Relaxed surfaces of P4Se3 (Pnma)

Miller indices refer to the conventional cell with roughly a = 11.0 Å, b = 9.8 Å, c = 13.8 Å. A slab's termination, or an adsorbate's site, needn't be the most stable one. Unless it was free, the lattice is the bulk crystal's, which may come from another functional.

A (001) slab (32 P and 24 Se atoms), relaxed in r2SCAN+rVV10:
56
Lattice="9.8184 0 0 0 10.8808 0 0 0 27.8575" pbc="T T F"
P 1.34 6.13 6.871
P 3.569 6.13 6.871
P 7.364 9.808 6.994
P 2.455 7.801 7.845
P 6.249 8.248 8.137
P 8.479 8.248 8.137
Se 7.364 0.757 8.295
Se 0.73 4.74 8.522
Se 4.179 4.74 8.522
P 2.455 5.034 9.955
Se 2.455 7.291 10.039
Se 5.647 9.226 10.068
Se 9.081 9.226 10.068
P 7.364 10.674 10.336
P 2.455 0.32 10.386
Se 0.729 1.726 10.774
Se 4.18 1.726 10.774
Se 7.364 3.578 10.81
P 7.364 5.833 10.87
Se 5.633 6.142 12.291
Se 9.095 6.142 12.291
Se 2.455 10.087 12.352
P 1.335 2.575 12.763
P 3.574 2.575 12.763
P 7.364 3.091 13.011
P 2.455 0.934 13.792
P 6.249 10.216 13.888
P 8.478 10.216 13.888
P 6.249 4.776 13.969
P 8.478 4.776 13.969
P 2.455 6.374 14.065
P 7.364 8.531 14.846
P 1.335 8.015 15.094
P 3.574 8.015 15.094
Se 2.455 4.647 15.505
Se 5.633 0.701 15.566
Se 9.095 0.701 15.566
P 7.364 0.393 16.987
Se 7.364 9.019 17.047
Se 0.729 7.167 17.084
Se 4.18 7.167 17.084
P 7.364 5.234 17.521
P 2.455 5.76 17.472
Se 2.455 1.851 17.819
Se 5.647 3.785 17.789
Se 9.081 3.785 17.789
P 2.455 10.474 17.902
Se 0.73 10.18 19.335
Se 4.179 10.18 19.335
Se 7.364 6.198 19.562
P 6.249 2.807 19.72
P 8.479 2.807 19.72
P 2.455 2.36 20.013
P 7.364 4.368 20.863
P 1.34 0.689 20.987
P 3.569 0.689 20.987

A (001) slab (32 P and 24 Se atoms), relaxed in r2SCAN+rVV10:
56
Lattice="9.8184 0 0 0 10.8808 0 0 0 27.8483" pbc="T T F"
P 2.455 0.156 6.765
Se 0.731 1.561 7.122
Se 4.178 1.561 7.122
Se 7.364 3.569 7.306
P 7.364 5.822 7.269
Se 5.636 6.206 8.663
Se 9.092 6.206 8.663
Se 2.455 9.931 8.728
P 1.334 2.418 9.11
P 3.575 2.418 9.11
P 7.364 3.199 9.525
P 2.455 0.787 10.157
P 6.248 4.923 10.407
P 8.479 4.923 10.407
P 6.248 10.249 10.396
P 8.479 10.249 10.396
P 2.455 6.399 10.521
P 7.364 8.563 11.35
P 1.336 8.005 11.607
P 3.574 8.005 11.607
Se 2.455 4.62 11.893
Se 5.634 0.725 12.08
Se 9.093 0.725 12.08
P 7.364 0.414 13.505
Se 0.735 7.096 13.57
Se 4.174 7.096 13.57
Se 7.364 9.037 13.555
P 7.364 5.218 13.95
P 2.455 5.663 13.899
Se 2.455 1.843 14.294
Se 5.644 3.784 14.278
Se 9.083 3.784 14.278
P 2.455 10.467 14.343
Se 0.725 10.156 15.769
Se 4.184 10.156 15.769
Se 7.364 6.26 15.955
P 6.245 2.876 16.242
P 8.483 2.876 16.242
P 2.455 2.318 16.498
P 7.364 4.482 17.328
P 1.339 5.957 17.442
P 3.57 5.957 17.442
P 1.339 0.632 17.453
P 3.57 0.632 17.453
P 7.364 10.094 17.692
P 2.455 7.682 18.323
P 6.243 8.463 18.738
P 8.484 8.463 18.738
Se 7.364 0.949 19.12
Se 0.726 4.674 19.185
Se 4.183 4.674 19.185
Se 2.455 7.311 20.542
P 2.455 5.058 20.579
Se 5.64 9.32 20.726
Se 9.087 9.32 20.726
P 7.364 10.725 21.083

A (112) slab (96 P and 72 Se atoms), relaxed in r2SCAN+rVV10 with the first 64 atoms held:
168
Lattice="14.6558 0 0 -1.5005 20.1695 0 0 0 29.3617" pbc="T T F"
Se 2.272 5.478 11.544
P 4.736 0.594 11.824
P 12.694 8.927 11.803
Se 4.091 15.989 11.987
Se 7.564 14.718 12.337
P 0.461 1.61 12.521
P 8.419 9.944 12.5
Se 10.883 5.06 12.781
P 6.44 10.841 13.027
P -0.607 19.644 13.033
P 8.768 19.311 13.186
P 4.003 14.15 13.306
P 3 17.465 13.282
Se 9.631 1.289 13.401
P 5.113 3.831 13.53
Se 7.332 4.279 13.541
P 11.216 14.519 13.542
P 6.926 8.748 13.643
Se 12.17 16.572 13.564
P 13.618 0.41 13.669
Se 1.784 14.141 13.754
P 12.556 4.05 13.909
P 1.645 8.58 13.969
Se 9.879 10.722 14.024
Se 1.552 2.838 14.054
P 10.479 6.837 14.112
Se 0.318 10.389 14.128
Se 13.918 5.836 14.187
P 7.275 18.116 14.329
P 1.501 16.264 14.43
Se 4.357 5.717 14.515
Se 12.889 13.347 14.5
Se 0.72 19.721 14.846
P 3.576 9.174 14.931
Se 6.844 12.092 14.862
P 12.458 7.323 15.033
Se 4.759 15.05 15.234
P 9.254 18.601 15.249
Se 5.814 19.603 15.175
Se 5.026 2.431 15.307
Se 9.854 14.716 15.338
P 3.432 16.858 15.393
P 8.677 1.219 15.452
Se 3.293 11.297 15.608
P 7.615 4.859 15.692
P 12.807 16.69 15.718
Se 13.901 0.99 15.821
P 1.465 1.438 15.832
Se 7.563 8.867 15.798
P 8.517 10.919 15.82
Se 11.602 3.98 15.96
P 2.077 7.973 16.08
P 1.074 11.288 16.056
P 10.965 6.127 16.176
P 5.684 5.794 16.329
P 13.293 14.597 16.335
Se 10.35 0.209 16.581
P 6.116 3.658 16.84
P 11.314 15.495 16.861
Se 12.169 10.72 17.025
Se 0.986 9.45 17.374
P 1.841 4.675 17.538
P 7.039 16.511 17.559
Se 2.805 19.96 17.818
Se 12.366 1.116 6.956
P 7.055 6.755 7.389
P 0.447 15.033 7.481
Se 2.794 10.304 7.768
P 13.091 15.903 7.938
P 7.579 4.664 7.973
P 11.239 2.57 8.242
P 2.275 4.286 8.191
P 10.627 19.403 8.168
Se 1.634 6.436 8.312
Se 5.495 1.597 8.478
P 11.696 8.972 8.488
Se 13.881 9.515 8.475
Se 8.391 19.436 8.489
P 3.076 19.71 8.537
P 5.609 5.532 8.567
P 13.619 13.859 8.658
Se 8.093 8.073 8.882
P 4.434 9.255 8.902
P 8.326 13.775 8.969
Se 6.961 15.554 9.033
Se 1.857 15.926 8.98
P 2.439 12.082 9.098
P 9.636 1.364 9.243
Se 5.849 10.994 9.185
P 0.756 3.127 9.34
Se 10.854 10.848 9.416
Se 4.795 18.589 9.472
Se -1.218 17.264 9.699
Se 8.894 4.859 9.785
P 4.432 12.527 10.018
P 10.218 14.427 9.968
Se 13.935 4.647 10.091
Se 12.798 0.014 10.181
P 11.519 1.853 10.344
P 2.71 3.656 10.289
P 0.628 6.447 10.337
Se 11.64 7.624 10.302
Se 1.752 19.921 10.352
P 6.177 1.794 10.615
P -0.509 10.154 10.615
Se 9.871 16.564 10.573
Se 5.851 6.196 10.699
P 8.047 6.738 10.708
P 0.464 16.181 10.743
Se -0.434 14.105 10.806
Se 3.485 9.212 10.955
P 7.643 16.519 10.958
P 8.709 13.232 11.102
P 12.18 11.028 11.225
P 2.905 11.373 11.162
P 5.214 19.891 11.263
P -0.137 5.548 18.098
P 7.553 14.41 18.137
P 2.172 14.065 18.2
P 11.024 12.207 18.259
P 12.09 8.919 18.404
Se 1.592 16.227 18.407
P 4.613 9.258 18.619
Se 5.511 11.334 18.556
P 0.4 3.475 18.747
P 5.586 15.284 18.747
P 11.685 18.701 18.654
Se -0.774 19.242 18.662
Se 9.862 8.874 18.789
P 9.714 3.416 19.018
Se 3.325 5.518 19.01
P 4.449 18.992 19.025
P 3.868 1.612 19.073
Se 8.092 17.814 19.059
Se 8.436 5.255 19.181
Se 7.299 0.622 19.271
P 0.645 12.911 19.344
P 9.515 11.011 19.393
Se 12.34 0.409 19.577
Se 6.295 8.174 19.663
Se 0.282 6.849 19.889
Se 8.879 14.591 19.946
P 5.821 2.142 20.021
P 11.598 3.905 20.119
Se -0.772 14.444 20.176
Se 12.772 9.884 20.329
P 2.638 13.357 20.263
Se 3.22 9.513 20.381
P 11.407 11.663 20.393
P 0.643 16.184 20.46
Se 11.64 17.366 20.48
P 6.113 11.58 20.704
P 2.001 5.728 20.825
P -0.532 19.906 20.794
Se 1.083 3.672 20.883
Se 11.342 6.003 20.873
Se 5.852 15.923 20.886
P 8.037 16.467 20.874
Se 3.443 19.003 21.049
P 9.995 2.699 21.12
P 4.303 0.983 21.171
P 9.106 6.035 21.194
P 13.654 0.605 21.389
P 6.642 9.536 21.424
Se 2.283 15.135 21.594
P 4.631 10.405 21.881
P 12.678 18.683 21.973
Se 8.868 4.153 22.405

A (210) slab (96 P and 72 Se atoms), relaxed in r2SCAN+rVV10:
168
Lattice="13.938 0 0 0 22.4498 0 0 0 28.6487" pbc="T T F"
Se 11.971 3.716 7.012
Se 8.936 14.941 7.012
Se 4.697 5.028 7.611
Se 2.272 16.253 7.611
P 9.497 9.482 7.937
P 11.41 20.707 7.937
P 13.407 5.083 8.081
P 7.5 16.308 8.081
Se 7.561 8.398 8.278
Se 13.346 19.623 8.278
P 6.797 4.664 8.351
P 0.172 15.889 8.351
P 10.373 3.504 8.578
P 10.534 14.729 8.578
Se 6.655 2.461 8.817
Se 11.973 6.69 8.755
P 2.588 10.163 8.755
Se 0.314 13.685 8.817
Se 8.934 17.915 8.755
P 4.381 21.388 8.755
P 11.62 0.204 9.011
P 9.287 11.428 9.011
Se 0.375 9.951 9.117
Se 6.594 21.176 9.117
P 3.516 4.105 9.279
P 3.453 15.33 9.279
P 10.369 5.429 9.703
P 3.511 8.343 9.675
P 10.538 16.654 9.703
P 3.458 19.568 9.675
Se 13.677 0.178 9.917
Se 7.231 11.403 9.917
Se 13.596 3.943 10.022
P 10.4 9.744 9.963
Se 7.311 15.167 10.022
P 10.507 20.969 9.963
P 4.785 2.435 10.063
P 2.184 13.66 10.063
P 7.008 9.191 10.32
P 13.899 20.416 10.32
P 11.424 3.646 10.542
Se 6.601 5.481 10.455
Se 1.804 7.154 10.52
P 9.483 14.871 10.542
Se 0.368 16.706 10.455
Se 5.165 18.379 10.52
P 3.509 10.276 10.783
P 3.46 21.501 10.783
P 4.749 4.405 11.122
P 0.383 8.828 11.074
P 2.22 15.63 11.122
P 6.586 20.053 11.074
Se 8.953 8.806 11.402
Se 11.955 20.031 11.402
Se 8.744 1.011 11.765
Se 12.163 12.236 11.765
Se 1.806 10.142 12.243
Se 5.163 21.367 12.243
Se 2.035 2.491 12.381
Se 4.934 13.716 12.381
P 11.643 6.755 12.773
P 9.264 17.98 12.773
P 7.343 2.408 12.852
P 13.564 13.633 12.852
P 10.42 0.873 13.263
P 0.025 1.973 13.268
Se 13.603 5.793 13.295
P 10.487 12.098 13.263
P 6.944 13.198 13.268
Se 7.304 17.018 13.295
Se 8.797 4.052 13.396
P 4.48 7.511 13.379
Se 12.11 15.277 13.396
P 2.489 18.736 13.379
Se 6.605 10.999 13.685
Se 0.364 22.224 13.685
Se 6.677 7.246 13.806
Se 0.292 18.471 13.806
P 3.406 1.635 13.944
P 11.624 8.712 13.855
P 3.563 12.86 13.944
P 9.283 19.937 13.855
P 10.452 2.837 14.316
P 3.486 5.751 14.332
P 10.455 14.062 14.316
P 3.483 16.976 14.332
P 10.532 6.953 14.705
P 10.375 18.178 14.705
Se 7.261 1.342 14.843
P 4.655 11.101 14.794
Se 13.646 12.567 14.843
P 2.314 22.326 14.794
Se 13.574 8.814 14.964
Se 7.333 20.038 14.964
P 9.458 1.077 15.27
Se 5.141 4.536 15.253
P 11.449 12.302 15.27
Se 1.828 15.761 15.253
Se 0.335 2.795 15.353
P 13.913 6.615 15.381
P 3.518 7.715 15.386
Se 6.634 14.02 15.353
P 6.994 17.84 15.381
P 3.451 18.94 15.386
P 6.595 6.18 15.797
P 0.374 17.405 15.797
P 2.295 1.833 15.876
P 4.674 13.057 15.876
Se 11.903 6.097 16.267
Se 9.004 17.322 16.267
Se 8.775 9.671 16.406
Se 12.132 20.896 16.406
Se 5.194 7.577 16.884
Se 1.775 18.802 16.884
Se 1.984 11.007 17.246
Se 4.986 22.232 17.246
P 9.189 4.183 17.526
P 11.718 15.408 17.526
P 7.352 10.985 17.575
P 13.555 22.209 17.575
P 10.478 9.537 17.865
P 10.429 20.762 17.865
Se 12.134 1.434 18.129
P 2.514 4.942 18.107
Se 8.773 12.659 18.129
P 4.455 16.167 18.107
Se 7.337 3.107 18.193
Se 13.57 14.332 18.193
P 0.039 10.622 18.329
P 6.93 21.847 18.329
Se 0.342 4.646 18.627
P 9.153 6.153 18.585
Se 6.627 15.87 18.627
P 11.754 17.378 18.585
Se 0.261 8.41 18.732
P 3.431 10.069 18.686
Se 6.708 19.635 18.732
P 3.538 21.294 18.686
P 3.569 3.159 18.946
P 3.4 14.384 18.946
P 10.428 0.245 18.974
P 10.48 11.47 18.974
P 10.422 4.483 19.37
P 10.485 15.708 19.37
Se 7.344 9.862 19.532
Se 13.563 21.087 19.532
P 2.318 8.385 19.638
P 4.651 19.609 19.638
Se 7.283 6.128 19.831
Se 13.624 17.352 19.831
Se 1.965 1.898 19.894
P 9.557 9.65 19.893
Se 5.004 13.123 19.894
P 11.35 20.875 19.893
P 3.565 5.084 20.071
P 3.404 16.309 20.071
P 7.141 3.924 20.298
P 13.766 15.149 20.298
Se 6.377 0.19 20.371
Se 0.592 11.415 20.371
P 0.531 3.505 20.568
P 6.438 14.73 20.568
P 2.528 10.331 20.712
P 4.441 21.556 20.712
Se 9.241 3.56 21.038
Se 11.666 14.785 21.038
Se 1.967 4.872 21.636
Se 5.002 16.097 21.636

A (100) slab (32 P and 24 Se atoms), relaxed in r2SCAN+rVV10:
56
Lattice="9.8184 0 0 0 13.938 0 0 0 24.5464" pbc="T T F"
P 6.246 2.515 6.88
P 8.481 2.515 6.88
P 7.364 9.529 7.329
Se 5.648 0.49 7.64
Se 9.08 0.49 7.64
Se 7.364 7.313 7.715
P 7.364 3.48 8.556
Se 2.455 11.715 8.69
Se 0.729 5.135 8.929
Se 4.18 5.135 8.929
P 7.364 0.057 9.043
P 6.25 10.436 9.042
P 8.477 10.436 9.042
P 2.455 6.559 9.229
P 2.455 13.782 9.599
P 7.364 7.294 9.97
Se 7.364 1.982 10.228
P 1.339 3.456 10.297
P 3.57 3.456 10.297
Se 5.642 8.712 10.348
Se 9.086 8.712 10.348
P 2.455 10.464 10.554
Se 0.734 13.552 11.05
Se 4.175 13.552 11.05
Se 2.455 6.63 11.49
P 2.455 4.43 11.97
P 1.337 11.653 12.085
P 3.572 11.653 12.085
P 6.247 4.684 12.461
P 8.481 4.684 12.461
P 7.364 11.399 12.577
Se 7.364 13.599 13.056
Se 5.643 6.583 13.497
Se 9.085 6.583 13.497
P 7.364 3.495 13.992
Se 0.733 1.743 14.198
Se 4.177 1.743 14.198
P 6.248 10.425 14.249
P 8.479 10.425 14.249
Se 2.455 8.951 14.318
P 2.455 0.325 14.576
P 7.364 6.813 14.948
P 7.364 13.528 15.317
P 1.341 3.467 15.504
P 3.568 3.467 15.504
P 2.455 7.026 15.504
Se 5.638 12.104 15.617
Se 9.089 12.104 15.617
Se 7.364 4.746 15.856
P 2.455 10.449 15.99
Se 2.455 0.344 16.831
Se 0.738 7.459 16.906
Se 4.171 7.459 16.906
P 2.455 2.56 17.217
P 1.337 9.484 17.667
P 3.572 9.484 17.667

A (110) slab (64 P and 48 Se atoms), relaxed in r2SCAN+rVV10:
112
Lattice="13.938 0 0 0 14.6558 0 0 0 29.9832" pbc="T T F"
P 11.579 14.05 6.9
Se 13.562 13.012 7.091
Se 12.034 5.035 7.849
P 4.417 0.066 7.977
P 3.522 12.692 8.27
Se 6.625 14.436 8.31
P 11.582 0.978 8.476
Se 5.231 11.326 8.764
P 10.526 13.702 8.841
Se 4.718 6.193 8.924
Se 6.688 3.379 9.226
P 10.436 4.33 9.263
P 13.436 6.049 9.292
P 13.922 13.237 9.302
Se 13.57 0.807 9.51
P 6.805 5.608 9.551
P 6.6 12.771 9.829
P 3.453 14.192 9.915
P 3.513 4.741 10.138
Se 11.946 12.473 10.074
P 4.787 2.912 10.333
Se 11.964 7.35 10.405
P 9.319 10.183 10.649
Se 13.647 4.383 10.803
Se 7.378 9.069 10.783
P 10.389 5.826 10.917
P 11.481 3.896 11.19
Se 5.126 13.644 11.308
Se 8.825 1 11.464
P 2.463 10.75 11.507
Se 6.542 5.65 11.803
P 3.513 8.788 11.773
Se 0.284 10.294 11.851
P 4.695 4.394 12.005
Se 1.903 7.291 12.245
P 9.267 11.68 12.311
Se 2.002 2.198 12.617
P 10.385 9.761 12.573
P 10.459 0.387 12.883
P 7.378 1.963 12.91
P 6.996 9.157 13.011
Se 0.292 13.882 12.967
P 13.914 1.446 13.271
P 0.435 8.614 13.349
Se 7.294 11.379 13.335
P 3.473 10.269 13.439
Se 9.005 8.417 13.732
P 3.346 0.876 13.841
Se 8.797 3.346 14
P 2.234 13.601 14.062
P 11.728 6.13 14.264
Se 7.26 0.307 14.442
P 10.442 1.902 14.517
Se 13.678 5.037 14.468
Se 1.846 9.578 14.831
P 9.45 14.577 14.822
P 4.488 6.656 15.161
Se 12.092 11.655 15.152
Se 0.26 1.541 15.515
P 3.496 4.676 15.466
Se 6.678 6.271 15.541
P 2.21 0.447 15.719
P 11.704 7.632 15.921
Se 5.141 3.231 15.983
P 10.592 5.701 16.142
Se 4.933 12.817 16.251
P 10.465 10.964 16.545
Se 6.644 9.855 16.648
P 13.503 12.62 16.634
P 0.024 5.132 16.713
Se 13.646 7.352 17.016
P 6.942 12.076 16.972
P 6.56 4.615 17.073
P 3.479 6.191 17.1
Se 11.936 4.38 17.366
P 3.553 11.472 17.41
P 4.671 9.554 17.672
Se 12.035 13.942 17.738
P 9.243 2.184 17.978
Se 13.654 10.939 18.132
Se 7.396 0.927 18.18
P 10.425 12.445 18.211
Se 5.113 5.577 18.519
P 11.475 10.484 18.476
Se 8.812 7.589 18.676
P 2.457 2.682 18.794
P 3.549 0.752 19.067
Se 0.291 2.194 19.18
Se 6.56 12.164 19.201
P 4.619 11.05 19.334
P 9.151 3.665 19.65
Se 1.974 13.883 19.579
P 10.425 1.837 19.845
Se 1.993 8.76 19.909
P 10.485 7.041 20.068
P 7.338 8.462 20.154
P 7.133 0.97 20.432
Se 0.369 5.771 20.473
P 0.502 0.528 20.691
P 3.502 2.248 20.72
P 0.016 7.996 20.681
Se 7.251 3.199 20.757
Se 9.22 0.385 21.06
P 3.412 7.531 21.142
Se 8.707 9.908 21.219
P 2.356 5.599 21.507
Se 7.313 6.797 21.674
P 10.416 8.541 21.713
P 9.521 6.512 22.007
Se 1.904 1.542 22.134
Se 0.376 8.221 22.893
P 2.359 7.183 23.083

A (010) slab (64 P and 48 Se atoms), relaxed in r2SCAN+rVV10:
112
Lattice="10.8808 0 0 0 13.938 0 0 0 32.0851" pbc="T T F"
Se 3.871 7.233 6.884
Se 9.311 13.674 6.884
Se 6.129 1.832 6.992
Se 0.688 5.137 6.992
P 2.874 9.166 7.447
P 8.315 11.742 7.447
P 4.668 3.447 7.544
P 10.108 3.522 7.544
P 5.275 6.975 8.63
Se 6.235 9.016 8.617
P 4.416 10.333 8.578
P 9.857 10.574 8.578
Se 0.795 11.892 8.617
P 10.716 13.933 8.63
Se 3.606 0.261 8.708
P 5.854 0.432 8.739
P 3.016 2.435 8.668
P 8.457 4.534 8.668
P 0.414 6.537 8.739
Se 9.047 6.708 8.708
P 2.842 9.194 9.683
P 8.283 11.713 9.683
P 4.638 3.5 9.773
P 10.078 3.469 9.773
Se 3.809 7.276 10.331
Se 9.249 13.631 10.331
Se 6.081 1.91 10.437
Se 0.641 5.06 10.437
Se 10.227 8.843 11.82
Se 4.786 12.064 11.82
Se 1.679 0.321 11.876
Se 7.12 6.648 11.876
P 6.217 10.443 12.44
P 0.776 10.464 12.44
P 2.609 2.272 12.491
P 8.049 4.697 12.491
Se 1.859 7.255 13.541
P 10.488 7.399 13.543
P 2.427 9.44 13.55
P 7.867 11.467 13.55
P 5.047 13.508 13.543
Se 7.299 13.652 13.541
Se 10.114 2.01 13.616
P 1.023 3.371 13.624
P 6.464 3.598 13.624
Se 4.674 4.959 13.616
P 5.688 6.976 13.599
P 0.248 13.931 13.599
P 2.615 2.253 14.728
P 8.056 4.716 14.728
P 0.778 10.454 14.668
P 6.219 10.453 14.668
Se 1.69 0.294 15.319
Se 7.13 6.675 15.319
Se 10.229 8.828 15.278
Se 4.788 12.079 15.278
Se 6.093 1.859 16.808
Se 0.652 5.11 16.808
Se 3.75 7.263 16.766
Se 9.191 13.644 16.766
P 4.662 3.485 17.417
P 10.103 3.484 17.417
P 2.825 9.222 17.357
P 8.265 11.685 17.357
P 10.633 0.007 18.487
Se 3.581 0.286 18.544
P 5.833 0.43 18.542
P 3.014 2.471 18.536
P 8.454 4.498 18.536
P 0.393 6.539 18.542
Se 9.022 6.683 18.544
P 5.193 6.962 18.487
Se 6.207 8.979 18.47
P 4.417 10.34 18.461
P 9.858 10.567 18.461
Se 0.767 11.928 18.47
P 4.664 3.495 19.645
P 10.104 3.474 19.645
P 2.832 9.241 19.594
P 8.272 11.666 19.594
Se 3.761 7.29 20.209
Se 9.201 13.617 20.209
Se 6.094 1.874 20.265
Se 0.654 5.095 20.265
Se 10.24 8.879 21.648
Se 4.799 12.029 21.648
Se 1.631 0.307 21.754
Se 7.072 6.662 21.754
P 6.243 10.438 22.313
P 0.803 10.469 22.313
P 2.598 2.225 22.402
P 8.039 4.744 22.402
P 10.467 7.401 23.346
P 5.026 13.506 23.346
Se 1.834 7.23 23.377
P 2.424 9.404 23.417
P 7.864 11.503 23.417
Se 7.275 13.677 23.377
P 0.165 0.005 23.455
Se 10.086 2.046 23.468
P 1.024 3.364 23.507
P 6.464 3.605 23.507
Se 4.645 4.923 23.468
P 5.605 6.964 23.455
P 0.773 10.416 24.541
P 6.213 10.491 24.541
P 2.566 2.197 24.638
P 8.007 4.773 24.638
Se 10.192 8.801 25.093
Se 4.752 12.106 25.093
Se 1.57 0.264 25.201
Se 7.01 6.705 25.201

A (102) slab (64 P and 48 Se atoms), relaxed in r2SCAN+rVV10:
112
Lattice="9.8184 0 0 0 25.8425 0 0 0 25.3844" pbc="T T F"
P 2.455 3.212 6.863
P 2.455 16.956 6.887
P 1.34 23.88 7.264
P 3.569 23.88 7.264
P 2.455 11.195 7.449
Se 2.455 8.952 7.473
Se 0.727 21.788 7.798
Se 4.182 21.788 7.798
Se 0.726 2.179 7.872
Se 4.183 2.179 7.872
Se 0.724 17.939 7.946
Se 4.185 17.939 7.946
Se 2.455 5.136 8.033
Se 2.455 14.974 7.952
Se 5.649 6.713 8.974
Se 9.078 6.713 8.974
P 2.455 24.665 9.033
Se 7.364 19.497 9.122
P 2.455 21.184 9.127
P 7.364 12.543 9.207
P 1.337 11.821 9.282
P 3.573 11.821 9.282
P 6.249 24.982 9.349
P 8.479 24.982 9.349
P 7.364 1.076 9.354
P 7.364 8.106 9.438
P 6.25 14.466 9.438
P 8.478 14.466 9.438
P 2.455 8.569 9.699
P 1.341 2.401 10.025
P 3.569 2.401 10.025
P 2.455 4.336 10.139
P 2.455 15.669 10.092
P 1.336 17.608 10.084
P 3.573 17.608 10.084
P 6.243 4.924 10.195
P 8.485 4.924 10.195
Se 0.735 9.913 10.3
Se 4.174 9.913 10.3
P 7.364 21.373 10.375
Se 2.455 22.966 10.513
P 7.364 17.917 10.727
Se 7.364 11.618 11.263
Se 7.364 1.77 11.491
Se 5.641 24.628 11.483
Se 9.086 24.628 11.483
Se 5.636 14.564 11.597
Se 9.092 14.564 11.597
Se 7.364 7.965 11.699
Se 5.635 20.877 11.748
Se 9.093 20.877 11.748
P 7.364 5.735 11.953
P 6.248 18.825 12.435
P 8.48 18.825 12.435
P 7.364 13.468 12.557
P 7.364 25.623 12.558
P 2.455 0.219 12.826
P 2.455 12.374 12.827
P 1.338 7.018 12.949
P 3.571 7.018 12.949
P 2.455 20.108 13.432
Se 0.726 4.966 13.637
Se 4.184 4.966 13.637
Se 2.455 17.878 13.685
Se 0.727 11.278 13.787
Se 4.182 11.278 13.787
Se 0.732 1.215 13.901
Se 4.177 1.215 13.901
Se 2.455 24.073 13.893
Se 2.455 14.225 14.122
P 2.455 7.925 14.658
Se 7.364 2.877 14.872
P 2.455 4.47 15.009
Se 5.644 15.93 15.084
Se 9.083 15.93 15.084
P 1.334 20.918 15.189
P 3.575 20.918 15.189
P 7.364 21.507 15.246
P 6.246 8.235 15.301
P 8.482 8.235 15.301
P 7.364 10.173 15.293
P 6.25 23.441 15.359
P 8.478 23.441 15.359
P 7.364 17.273 15.685
P 1.34 11.377 15.946
P 3.569 11.377 15.946
P 2.455 17.736 15.946
P 1.34 0.86 16.036
P 3.57 0.86 16.036
P 2.455 24.766 16.031
P 6.246 14.021 16.102
P 8.482 14.021 16.102
P 2.455 13.299 16.177
P 7.364 4.659 16.257
Se 2.455 6.346 16.263
P 7.364 1.177 16.352
Se 0.74 19.129 16.411
Se 4.169 19.129 16.411
Se 5.633 7.904 17.439
Se 9.094 7.904 17.439
Se 7.364 10.868 17.432
Se 7.364 20.707 17.351
Se 5.636 23.664 17.512
Se 9.092 23.664 17.512
Se 5.637 4.055 17.586
Se 9.091 4.055 17.586
P 7.364 14.648 17.935
Se 7.364 16.89 17.912
P 6.249 1.962 18.121
P 8.478 1.962 18.121
P 7.364 8.887 18.497
P 7.364 22.631 18.522

A (011) slab (64 P and 48 Se atoms), relaxed in r2SCAN+rVV10 with the first 64 atoms held:
112
Lattice="10.8808 0 0 0 17.049 0 0 0 31.7862" pbc="T T F"
P 8.278 0.203 11.665
P 8.043 8.728 11.665
P 1.011 6.999 11.816
P 4.429 15.524 11.816
P 6.452 7.179 11.943
P 9.87 15.704 11.943
P 2.603 5.451 12.094
P 2.837 13.976 12.094
Se 9.203 2.15 12.299
Se 7.118 10.674 12.299
Se 4.664 8.295 12.729
Se 0.776 16.819 12.729
Se 6.113 3.926 13.541
P 8.043 7.439 13.495
Se 10.208 12.45 13.541
P 8.278 15.964 13.495
P 10.639 1.418 13.889
P 5.683 9.942 13.889
Se 3.584 1.661 14.061
P 5.838 1.757 14.129
Se 1.856 10.185 14.061
P 10.484 10.282 14.129
P 4.7 4.912 14.988
P 10.141 4.896 14.977
P 0.74 13.436 14.988
P 6.181 13.42 14.977
Se 9.203 0.167 15.114
Se 7.118 8.691 15.114
P 3.04 3.452 15.322
P 2.4 11.976 15.322
Se 0.672 6.59 15.418
Se 4.768 15.115 15.418
Se 6.113 1.934 16.368
Se 10.208 10.459 16.368
P 8.48 5.073 16.464
P 7.841 13.597 16.464
Se 3.762 8.358 16.672
Se 1.678 16.882 16.672
P 4.7 3.629 16.809
P 10.141 3.613 16.798
P 6.181 12.137 16.798
P 0.74 12.153 16.809
P 0.397 6.767 17.658
Se 9.024 6.864 17.726
P 5.043 15.292 17.658
Se 7.297 15.388 17.726
P 5.198 7.107 17.897
P 0.242 15.631 17.897
Se 0.672 4.599 18.245
Se 4.768 13.123 18.245
P 2.603 1.085 18.292
P 2.837 9.61 18.292
Se 10.104 0.23 19.058
Se 6.217 8.755 19.058
Se 3.762 6.375 19.487
Se 1.678 14.899 19.487
P 8.043 3.074 19.692
P 8.278 11.598 19.692
P 1.011 1.345 19.843
P 4.429 9.87 19.843
P 6.452 1.525 19.97
P 9.87 10.05 19.97
P 2.837 8.321 20.121
P 2.603 16.846 20.121
P 6.142 1.989 6.929
P 10.179 10.513 6.929
Se 4.737 3.669 7.414
Se 0.703 12.194 7.414
P 7.827 2.151 8.392
P 8.494 10.675 8.392
Se 1.665 5.531 8.639
Se 3.775 14.056 8.639
P 6.179 0.689 8.741
P 10.142 9.213 8.741
P 5.064 3.838 9.639
P 0.376 12.363 9.639
Se 7.317 3.938 9.663
Se 9.004 12.463 9.663
P 0.263 4.248 9.85
P 5.177 12.773 9.85
Se 4.794 1.668 10.213
Se 0.646 10.192 10.213
P 2.607 6.755 10.269
P 2.834 15.279 10.269
Se 10.113 5.873 11.029
Se 6.209 14.397 11.029
Se 1.692 3.508 11.44
Se 3.748 12.033 11.44
Se 7.133 5.016 20.346
Se 9.189 13.541 20.346
Se 4.672 2.652 20.757
Se 0.768 11.176 20.757
P 8.047 1.77 21.518
P 8.274 10.294 21.518
Se 10.234 6.857 21.573
Se 6.087 15.381 21.573
P 5.704 4.276 21.936
P 10.618 12.801 21.936
Se 1.877 4.586 22.123
P 10.505 4.686 22.147
Se 3.564 13.111 22.123
P 5.817 13.211 22.147
P 0.739 7.836 23.045
P 4.702 16.36 23.045
Se 7.105 2.993 23.147
Se 9.216 11.518 23.147
P 2.386 6.374 23.394
P 3.054 14.898 23.394
Se 10.177 4.855 24.372
Se 6.144 13.38 24.372
P 0.701 6.536 24.857
P 4.739 15.06 24.857
